Relaxed structures from a DFT study of one Na atom on free-standing monolayer h-BN with a four-atom hole (one N and its three neighbours) whose 6 rim atoms each carry one H

They can include metastable forms and reference structures, such as a clean host or a free molecule. Learned potentials proposed many of the starting structures, and made any amorphous part.

A slab (B33H6N35Na, net moment 1 μB), relaxed in r2SCAN+rVV10:
75
Lattice="14.9964 0 0 -7.4982 12.9873 0 0 0 14" pbc="T T F"
H 1.853 0.359 4.912
N -4.857 12.888 5.339
H 7.964 11.214 5.392
N -6.172 10.742 5.622
B -4.944 11.481 5.618
B 3.78 0.694 5.727
N 3.739 2.142 5.891
B 4.991 2.87 6.041
B 8.746 9.364 6.027
N -3.728 10.791 5.959
B -2.49 11.524 6.034
N -2.488 12.969 5.979
B 6.247 0.708 6.131
H 13.732 1.23 6.086
N 6.242 2.153 6.126
B 2.502 2.879 6.058
N 2.496 4.323 6.109
N 4.992 4.316 6.121
B 3.746 5.045 6.127
B -3.749 9.36 6.121
N -1.26 2.225 6.234
N 1.238 2.223 6.247
B -0.017 2.913 6.235
B 1.246 5.05 6.207
B 6.241 5.043 6.213
N 1.243 6.487 6.24
N 3.743 6.485 6.195
B 2.492 7.206 6.243
N -2.505 8.644 6.237
N 9.994 8.644 6.157
B -1.257 9.366 6.235
N -1.252 10.807 6.186
H 1.23 1.219 6.32
B 7.489 2.875 6.262
N -0.01 4.346 6.262
N 7.489 4.319 6.264
B 8.738 5.042 6.319
B -1.267 5.05 6.328
N -1.262 6.488 6.311
N 6.242 6.489 6.259
N 8.736 6.489 6.281
N 11.235 6.486 6.349
B -2.511 7.206 6.308
B -0.01 7.205 6.277
B 4.99 7.208 6.265
B 7.489 7.222 6.272
B 9.988 7.208 6.279
N -0.009 8.645 6.277
N 2.486 8.643 6.314
N 7.49 8.676 6.274
B 1.238 9.366 6.316
B -0.009 11.531 6.27
N -0.01 12.975 6.266
B 8.732 0.708 6.395
N 8.735 2.153 6.395
B 12.477 2.878 6.43
N 9.986 4.316 6.402
N 12.482 4.325 6.415
B 11.233 5.044 6.405
N 4.985 8.644 6.385
B 3.731 9.36 6.423
N 1.232 10.807 6.356
B 9.989 2.87 6.473
B 6.233 9.365 6.518
B 2.472 11.525 6.499
N 2.47 12.97 6.544
N 11.239 2.142 6.603
N 3.71 10.792 6.573
B 11.203 0.697 6.777
N 6.155 10.745 6.911
B 4.927 11.487 6.906
H 7.006 11.215 7.182
N 4.848 12.897 7.154
H 13.145 0.371 7.562
Na 1.301 1.763 9.088

A slab (B33H6N35Na, net moment 1 μB), relaxed in r2SCAN+rVV10:
75
Lattice="14.9964 0 0 -7.4982 12.9873 0 0 0 14" pbc="T T F"
H 1.243 1.43 4.917
N 1.24 2.342 5.341
H 13.699 1.296 5.396
N -1.276 2.277 5.624
B -0.022 2.97 5.619
B 2.496 2.933 5.729
N 3.73 2.173 5.894
B 4.987 2.893 6.042
B 12.488 2.898 6.028
N -0.011 4.369 5.959
N 2.495 4.354 5.979
B 1.242 5.075 6.034
N 4.997 0.006 6.111
B 3.751 0.734 6.062
B 6.247 0.728 6.128
N 6.239 2.171 6.123
N 4.991 4.335 6.126
B -1.261 5.066 6.121
B 3.742 5.062 6.131
H 7.936 11.285 6.093
N 7.493 0.004 6.195
B 7.493 2.89 6.214
N 12.488 4.339 6.157
N -1.259 6.502 6.235
N 1.241 6.506 6.185
B -0.01 7.222 6.233
N -6.196 10.79 6.239
N -1.253 10.826 6.239
B -4.978 11.522 6.239
B -2.497 11.547 6.208
B -0.006 11.549 6.242
H 1.676 0.463 6.327
B 8.743 0.724 6.265
N 8.746 2.167 6.26
N 11.264 2.154 6.276
B 10.005 2.881 6.273
N 7.49 4.332 6.265
N 9.993 4.327 6.282
B 6.24 5.054 6.263
B 8.741 5.052 6.32
B 11.242 5.052 6.279
N 3.739 6.497 6.265
N 11.24 6.493 6.349
B -2.508 7.216 6.307
B 2.489 7.22 6.269
N -2.505 8.656 6.311
N -0.011 8.663 6.276
B -3.752 9.371 6.329
B -1.258 9.383 6.276
B 1.237 9.382 6.314
N -3.734 10.812 6.264
N 1.236 10.825 6.313
N -4.948 12.954 6.254
N 9.984 0.001 6.386
N 6.238 6.494 6.395
N 8.736 6.496 6.403
B 4.985 7.214 6.395
B 9.99 7.212 6.405
N 2.483 8.657 6.355
N 9.992 8.654 6.416
B 8.737 9.372 6.432
B 2.479 11.544 6.422
B 11.232 0.721 6.519
B 7.485 7.222 6.474
N 4.974 8.647 6.543
B 3.724 9.371 6.498
N 7.48 8.668 6.605
N 3.709 10.81 6.572
B 6.21 9.359 6.778
B 4.918 11.517 6.907
N 4.89 12.951 6.913
H 13.22 0.465 7.187
N 6.099 10.743 7.156
H 6.898 11.204 7.566
Na 2.157 0.243 9.083

A slab (B33H6N35Na, net moment 1 μB), relaxed in r2SCAN+rVV10:
75
Lattice="14.9964 0 0 -7.4982 12.9873 0 0 0 14" pbc="T T F"
H 1.266 1.348 5.031
H 13.708 1.25 5.408
N 1.254 2.289 5.389
N -1.266 2.231 5.636
B -0.008 2.919 5.639
B 2.51 2.881 5.778
N 3.74 2.127 5.952
B 12.496 2.851 6.043
N 0.001 4.317 5.999
N 2.506 4.308 6.012
B 3.757 0.683 6.114
B 6.255 0.679 6.147
B 4.996 2.845 6.087
B -1.253 5.021 6.14
B 1.257 5.029 6.059
N -2.49 12.945 6.128
N 6.25 2.124 6.155
B 7.502 2.842 6.243
N 5.002 4.289 6.167
N 12.498 4.292 6.175
B 3.755 5.016 6.165
N -1.249 6.455 6.25
N 1.252 6.459 6.203
B 0.001 7.176 6.246
N -1.241 10.778 6.245
H 7.954 11.244 6.173
B -2.487 11.5 6.224
B 0.004 11.501 6.248
N 0.006 12.944 6.205
B 8.753 0.676 6.278
N 8.756 2.12 6.28
N 11.274 2.107 6.29
B 10.014 2.834 6.293
N 7.501 4.285 6.3
N 10.003 4.281 6.307
B 6.251 5.008 6.301
B 11.25 5.007 6.302
N 3.75 6.451 6.295
B -2.498 7.17 6.324
B 2.501 7.174 6.29
N -2.494 8.609 6.326
N 0 8.615 6.284
B -1.248 9.336 6.284
B 1.248 9.336 6.324
N -6.184 10.748 6.335
N -3.722 10.765 6.293
N 1.247 10.777 6.319
B -4.964 11.483 6.309
N -4.938 12.908 6.294
B 8.751 5.006 6.353
N 6.248 6.448 6.435
N 8.747 6.45 6.443
N 11.251 6.447 6.374
B 4.996 7.167 6.431
B 10 7.168 6.442
N 2.494 8.61 6.372
B -3.742 9.327 6.359
B 2.49 11.497 6.434
N 2.497 12.941 6.396
H 1.711 0.413 6.514
B 11.242 0.673 6.533
B 7.495 7.176 6.518
N 10.003 8.608 6.463
B 3.735 9.325 6.523
B 8.748 9.329 6.498
N 4.984 8.6 6.579
N 3.719 10.763 6.593
N 7.49 8.622 6.659
B 6.219 9.311 6.825
B 4.926 11.47 6.936
N 4.899 12.904 6.93
H 13.225 0.422 7.214
N 6.102 10.695 7.206
H 6.902 11.154 7.608
Na 0.214 2.968 8.969

A slab (B33H6N35Na, net moment 1 μB), relaxed in r2SCAN+rVV10:
75
Lattice="14.9964 0 0 -7.4982 12.9873 0 0 0 14" pbc="T T F"
Na 5.035 11.315 5.029
H 1.285 1.433 6.391
H 13.741 1.324 6.786
N 1.283 2.356 6.792
N -1.231 2.293 7.068
B 0.024 2.988 7.061
B 2.54 2.948 7.172
N 3.773 2.192 7.338
N 0.032 4.387 7.403
N 2.538 4.372 7.416
N 5.041 0.022 7.535
B 3.789 0.748 7.5
B 5.027 2.91 7.479
B 12.532 2.916 7.465
B 1.286 5.092 7.473
H 7.992 11.302 7.489
N 7.536 0.022 7.623
B 6.287 0.745 7.554
N 6.282 2.189 7.554
B 7.534 2.908 7.644
N -2.465 4.356 7.6
N 5.035 4.354 7.561
B -1.218 5.084 7.562
B 3.785 5.078 7.565
N 1.285 6.524 7.623
B -2.455 11.566 7.638
B 8.783 0.743 7.695
N 8.788 2.185 7.69
N 11.307 2.171 7.708
B 10.046 2.9 7.704
N 10.036 4.346 7.717
N 7.534 4.35 7.697
B 6.283 5.072 7.695
B 11.285 5.071 7.719
N -1.216 6.52 7.676
N 3.783 6.515 7.7
B -2.464 7.235 7.748
B 0.033 7.24 7.671
B 2.532 7.236 7.705
N 0.033 8.681 7.711
B -1.215 9.401 7.711
B 1.279 9.4 7.749
N -6.153 10.811 7.707
N -3.689 10.83 7.704
N -1.209 10.844 7.669
N 1.28 10.843 7.746
B -4.932 11.547 7.691
B 0.035 11.567 7.671
N -4.905 12.971 7.666
N 10.026 0.019 7.822
H 1.734 0.479 7.828
B 8.784 5.07 7.754
N -3.713 6.512 7.791
N 6.281 6.512 7.829
N 8.779 6.515 7.842
B 5.028 7.229 7.831
B 10.034 7.232 7.85
N -2.461 8.675 7.751
N 2.527 8.675 7.792
B -3.709 9.392 7.773
B 7.528 7.24 7.91
N -4.961 8.673 7.869
B 3.767 9.386 7.938
B 8.781 9.394 7.885
B 2.519 11.564 7.857
B 11.273 0.741 7.956
N 5.017 8.664 7.984
N 7.522 8.687 8.046
N 3.756 10.83 7.999
B 6.254 9.374 8.221
B 4.962 11.536 8.36
N 4.929 12.969 8.363
H 13.266 0.492 8.591
N 6.139 10.758 8.61
H 6.958 11.217 8.971

A slab (B33H6N35Na, net moment 1 μB), relaxed in r2SCAN+rVV10:
75
Lattice="14.9964 0 0 -7.4982 12.9873 0 0 0 14" pbc="T T F"
Na 8.389 10.999 4.915
H 1.242 1.416 6.438
H 13.702 1.31 6.812
N 1.241 2.337 6.849
N -1.276 2.281 7.086
B -0.02 2.973 7.096
B 2.495 2.933 7.229
N 3.727 2.178 7.404
N -0.013 4.373 7.432
B 4.983 2.897 7.536
B 12.486 2.902 7.48
N 2.493 4.359 7.466
B 1.241 5.079 7.509
N 4.996 0.01 7.591
B 3.746 0.738 7.574
B 6.244 0.732 7.602
N 6.237 2.176 7.606
N 4.989 4.341 7.616
N 12.486 4.344 7.616
B -1.263 5.072 7.581
B 3.74 5.066 7.615
N 7.491 0.009 7.657
B 8.74 0.729 7.725
N 8.744 2.172 7.722
N 11.261 2.158 7.723
B 7.49 2.894 7.687
B 10.002 2.885 7.729
N 7.488 4.337 7.743
N 9.991 4.333 7.743
B 6.237 5.059 7.747
B 11.239 5.057 7.737
N -1.262 6.508 7.692
N 1.239 6.511 7.652
N 3.737 6.503 7.745
B -0.012 7.228 7.691
B 2.487 7.225 7.74
N -0.013 8.668 7.73
B -1.26 9.388 7.729
N -6.198 10.798 7.75
N -3.736 10.818 7.742
N -1.254 10.831 7.695
H 7.932 11.306 7.673
B -2.497 11.554 7.678
B -0.008 11.554 7.698
N 9.982 0.006 7.844
B 8.738 5.056 7.792
N 11.237 6.499 7.809
B -2.51 7.221 7.762
N -2.508 8.662 7.766
N 2.481 8.663 7.822
B -3.754 9.379 7.797
B 1.235 9.388 7.772
N 1.234 10.83 7.769
B -4.973 11.54 7.766
N -4.949 12.961 7.765
H 1.69 0.475 7.911
N 6.236 6.5 7.884
N 8.734 6.501 7.884
B 4.982 7.218 7.879
B 9.988 7.216 7.877
N 9.988 8.659 7.894
B 8.734 9.375 7.943
B 2.477 11.549 7.882
B 11.229 0.726 7.971
B 7.482 7.225 7.966
N 4.971 8.653 8.028
B 3.721 9.377 7.972
N 3.706 10.816 8.044
N 7.477 8.674 8.113
B 6.203 9.362 8.277
B 4.912 11.524 8.383
N 4.886 12.957 8.374
H 13.223 0.48 8.602
N 6.087 10.746 8.663
H 6.878 11.201 9.085

A slab (B33H6N35Na, net moment 1 μB), relaxed in r2SCAN+rVV10:
75
Lattice="14.9964 0 0 -7.4982 12.9873 0 0 0 14" pbc="T T F"
H 1.274 1.353 5.047
H 13.716 1.254 5.426
N 1.262 2.293 5.406
N -1.258 2.236 5.654
B 0 2.923 5.657
B 2.518 2.886 5.796
N 3.747 2.131 5.971
N 0.008 4.321 6.02
N 2.514 4.312 6.032
B 3.764 0.687 6.132
B 5.003 2.849 6.106
B 12.503 2.855 6.061
B 1.264 5.033 6.079
N -2.482 12.949 6.146
B 6.263 0.683 6.166
N 6.257 2.128 6.174
N 5.01 4.293 6.187
N 12.506 4.296 6.194
B -1.246 5.025 6.16
B 3.763 5.02 6.185
N 1.259 6.463 6.224
H 7.961 11.248 6.192
B -2.479 11.504 6.243
N 0.013 12.948 6.225
B 8.76 0.68 6.297
N 8.764 2.124 6.299
N 11.282 2.111 6.308
B 7.51 2.846 6.262
B 10.021 2.838 6.312
N 7.509 4.289 6.32
N 10.011 4.285 6.326
B 6.258 5.012 6.321
B 11.257 5.011 6.321
N -1.241 6.458 6.27
N 3.758 6.455 6.316
B -2.491 7.174 6.344
B 0.008 7.181 6.267
B 2.509 7.178 6.311
N -2.486 8.613 6.346
N 0.008 8.619 6.305
B -1.24 9.34 6.305
B 1.256 9.34 6.345
N -3.714 10.769 6.312
N -1.234 10.782 6.265
N 1.255 10.781 6.34
B -4.957 11.487 6.327
B 0.012 11.505 6.268
N -4.93 12.912 6.311
B 8.758 5.01 6.373
N 11.258 6.451 6.393
N 2.501 8.614 6.394
B -3.735 9.331 6.378
N -6.176 10.752 6.353
N 2.504 12.945 6.416
H 1.718 0.417 6.532
N 6.256 6.452 6.455
N 8.754 6.454 6.463
B 5.004 7.171 6.451
B 7.503 7.18 6.538
B 10.008 7.172 6.462
N 10.01 8.612 6.482
B 3.742 9.329 6.544
B 8.756 9.333 6.518
B 2.497 11.501 6.454
B 11.25 0.677 6.551
N 4.992 8.604 6.6
N 3.726 10.767 6.614
N 7.497 8.626 6.679
B 6.226 9.315 6.846
N 4.907 12.908 6.949
B 4.933 11.474 6.956
H 13.232 0.426 7.232
N 6.11 10.699 7.226
H 6.91 11.159 7.628
Na 0.185 3.024 8.953
